Relaxed structures: Fm-3m Cu(111) on F-43m Li2AgSb(110)

11 cells of Cu(111) on 2 of Li2AgSb(110), with [2-31] along [001]; the film is strained by +3.8% and −2.7% in the plane and −0.1% along its normal. The learned potential PET-MAD placed the film on the substrate, for up to three pairs of terminations. DFT then relaxed up to 6 Å on each side of the interface, with the rest of the substrate held and the rest of the film rigid, and the same atoms of each slab alone.

The interface (Ag20Cu66Li40Sb20), relaxed in r2SCAN+rVV10:
146
Lattice="0 6.583 0 -9.3098 0 0 0 0 48" pbc="T T F"
Sb -9.309 4.939 7.292
Sb -4.654 4.939 7.292
Li -6.981 3.525 7.389
Li -2.326 3.525 7.389
Li -9.307 1.508 7.623
Li -4.652 1.508 7.623
Ag -6.98 6.361 7.722
Ag -2.325 6.361 7.722
Sb -6.984 1.697 9.71
Sb -2.329 1.697 9.71
Ag -4.655 3.368 9.719
Ag 0 3.368 9.719
Li -9.306 6.456 9.742
Li -4.651 6.456 9.742
Li -6.982 4.828 9.88
Li -2.327 4.828 9.88
Ag -6.982 0 12.079
Ag -2.327 0 12.079
Li -4.655 1.646 12.079
Li 0 1.646 12.079
Li -6.982 3.292 12.079
Li -2.327 3.292 12.079
Sb -4.655 4.937 12.079
Sb 0 4.937 12.079
Li -4.655 0 14.407
Li 0 0 14.407
Sb -6.982 1.646 14.407
Sb -2.327 1.646 14.407
Ag -4.655 3.292 14.407
Ag 0 3.292 14.407
Li -6.982 4.937 14.407
Li -2.327 4.937 14.407
Ag -6.982 0 16.734
Ag -2.327 0 16.734
Li -4.655 1.646 16.734
Li 0 1.646 16.734
Li -6.982 3.292 16.734
Li -2.327 3.292 16.734
Sb -4.655 4.937 16.734
Sb 0 4.937 16.734
Li -4.655 0 19.062
Li 0 0 19.062
Sb -6.982 1.646 19.062
Sb -2.327 1.646 19.062
Ag -4.655 3.292 19.062
Ag 0 3.292 19.062
Li -6.982 4.937 19.062
Li -2.327 4.937 19.062
Ag -6.982 0 21.389
Ag -2.327 0 21.389
Li -4.655 1.646 21.389
Li 0 1.646 21.389
Li -6.982 3.292 21.389
Li -2.327 3.292 21.389
Sb -4.655 4.937 21.389
Sb 0 4.937 21.389
Li -4.655 0 23.717
Li 0 0 23.717
Sb -6.982 1.646 23.717
Sb -2.327 1.646 23.717
Ag -4.655 3.292 23.717
Ag 0 3.292 23.717
Li -6.982 4.937 23.717
Li -2.327 4.937 23.717
Ag -6.958 6.538 25.943
Li -9.26 1.652 26.022
Li -2.306 3.299 25.975
Sb -4.619 4.955 25.986
Ag -2.275 6.543 26.033
Li -4.609 1.604 26.116
Li -6.917 3.302 26.067
Sb -9.271 4.927 26.076
Sb -6.806 1.558 28.299
Sb -2.355 1.708 28.283
Ag -9.044 3.267 28.33
Ag -4.641 3.464 28.324
Li -6.925 5.104 28.329
Li -0.019 0.159 28.411
Li -2.128 4.682 28.367
Li -4.5 6.394 28.397
Cu -6.49 0.084 30.527
Cu -3.889 0.75 30.632
Cu -1.361 1.294 30.631
Cu -8.218 1.882 30.582
Cu -5.631 2.514 30.597
Cu -3.079 3.159 30.568
Cu -7.359 4.256 30.639
Cu -4.786 4.927 30.579
Cu -0.597 3.743 30.7
Cu -2.248 5.54 30.708
Cu -9.016 6.019 30.719
Cu -6.745 1.597 32.623
Cu -4.209 2.205 32.635
Cu -5.9 3.982 32.639
Cu -5.046 6.399 32.615
Cu -2.515 0.413 32.705
Cu -9.282 0.988 32.652
Cu -1.69 2.78 32.673
Cu -8.445 3.372 32.673
Cu -3.365 4.58 32.663
Cu -0.844 5.18 32.734
Cu -7.55 5.784 32.661
Cu -1.093 0.089 34.717
Cu -7.865 0.682 34.686
Cu -5.329 1.278 34.69
Cu -2.807 1.875 34.711
Cu -0.255 2.473 34.705
Cu -7.017 3.071 34.695
Cu -4.493 3.667 34.687
Cu -1.956 4.26 34.723
Cu -8.703 4.872 34.692
Cu -6.162 5.47 34.689
Cu -3.649 6.056 34.692
Cu -6.453 0.362 36.742
Cu -3.914 0.96 36.742
Cu -1.375 1.559 36.742
Cu -8.146 2.157 36.742
Cu -5.607 2.756 36.742
Cu -3.068 3.354 36.742
Cu -0.529 3.953 36.742
Cu -7.299 4.551 36.742
Cu -4.76 5.149 36.742
Cu -2.221 5.748 36.742
Cu -8.992 6.346 36.742
Cu -5.023 0.034 38.77
Cu -2.484 0.632 38.77
Cu -9.255 1.231 38.77
Cu -6.716 1.829 38.77
Cu -4.177 2.428 38.77
Cu -1.638 3.026 38.77
Cu -8.409 3.625 38.77
Cu -5.869 4.223 38.77
Cu -3.33 4.822 38.77
Cu -0.791 5.42 38.77
Cu -7.562 6.018 38.77
Cu -1.056 0.303 40.788
Cu -7.827 0.902 40.788
Cu -5.288 1.5 40.788
Cu -2.749 2.099 40.788
Cu -0.21 2.697 40.788
Cu -6.981 3.296 40.788
Cu -4.441 3.894 40.788
Cu -1.902 4.493 40.788
Cu -8.673 5.091 40.788
Cu -6.134 5.689 40.788
Cu -3.595 6.288 40.788

The strained slab of Fm-3m Cu(111) alone (Cu66), relaxed in r2SCAN+rVV10:
66
Lattice="0 6.583 0 -9.3098 0 0 0 0 24" pbc="T T F"
Cu -6.474 0.113 6.942
Cu -3.933 0.712 6.943
Cu -1.395 1.31 6.943
Cu -8.168 1.907 6.944
Cu -5.627 2.506 6.944
Cu -3.086 3.105 6.943
Cu -0.55 3.702 6.943
Cu -7.32 4.301 6.944
Cu -4.781 4.901 6.944
Cu -2.241 5.499 6.943
Cu -9.014 6.096 6.944
Cu -2.51 0.384 8.962
Cu -9.282 0.983 8.963
Cu -6.743 1.584 8.962
Cu -4.203 2.182 8.962
Cu -1.665 2.778 8.963
Cu -8.437 3.379 8.962
Cu -5.896 3.978 8.963
Cu -3.358 4.575 8.962
Cu -0.82 5.172 8.964
Cu -7.589 5.772 8.962
Cu -5.049 6.372 8.961
Cu -1.087 0.064 10.988
Cu -7.857 0.663 10.988
Cu -5.32 1.261 10.987
Cu -2.781 1.858 10.988
Cu -0.241 2.458 10.987
Cu -7.012 3.057 10.987
Cu -4.473 3.654 10.988
Cu -1.934 4.253 10.988
Cu -8.704 4.852 10.988
Cu -6.164 5.451 10.988
Cu -3.627 6.048 10.987
Cu -6.435 0.337 13.012
Cu -3.895 0.935 13.012
Cu -1.357 1.534 13.012
Cu -8.127 2.132 13.012
Cu -5.588 2.73 13.012
Cu -3.049 3.329 13.012
Cu -0.51 3.927 13.012
Cu -7.281 4.526 13.012
Cu -4.742 5.124 13.012
Cu -2.203 5.723 13.012
Cu -8.974 6.321 13.012
Cu -5.005 0.009 15.04
Cu -2.466 0.607 15.04
Cu -9.236 1.206 15.04
Cu -6.697 1.804 15.04
Cu -4.158 2.402 15.04
Cu -1.619 3.001 15.04
Cu -8.39 3.599 15.04
Cu -5.851 4.198 15.04
Cu -3.312 4.796 15.04
Cu -0.773 5.395 15.04
Cu -7.544 5.993 15.04
Cu -1.038 0.278 17.058
Cu -7.808 0.877 17.058
Cu -5.269 1.475 17.058
Cu -2.73 2.074 17.058
Cu -0.191 2.672 17.058
Cu -6.962 3.271 17.058
Cu -4.423 3.869 17.058
Cu -1.884 4.467 17.058
Cu -8.655 5.066 17.058
Cu -6.116 5.664 17.058
Cu -3.577 6.263 17.058
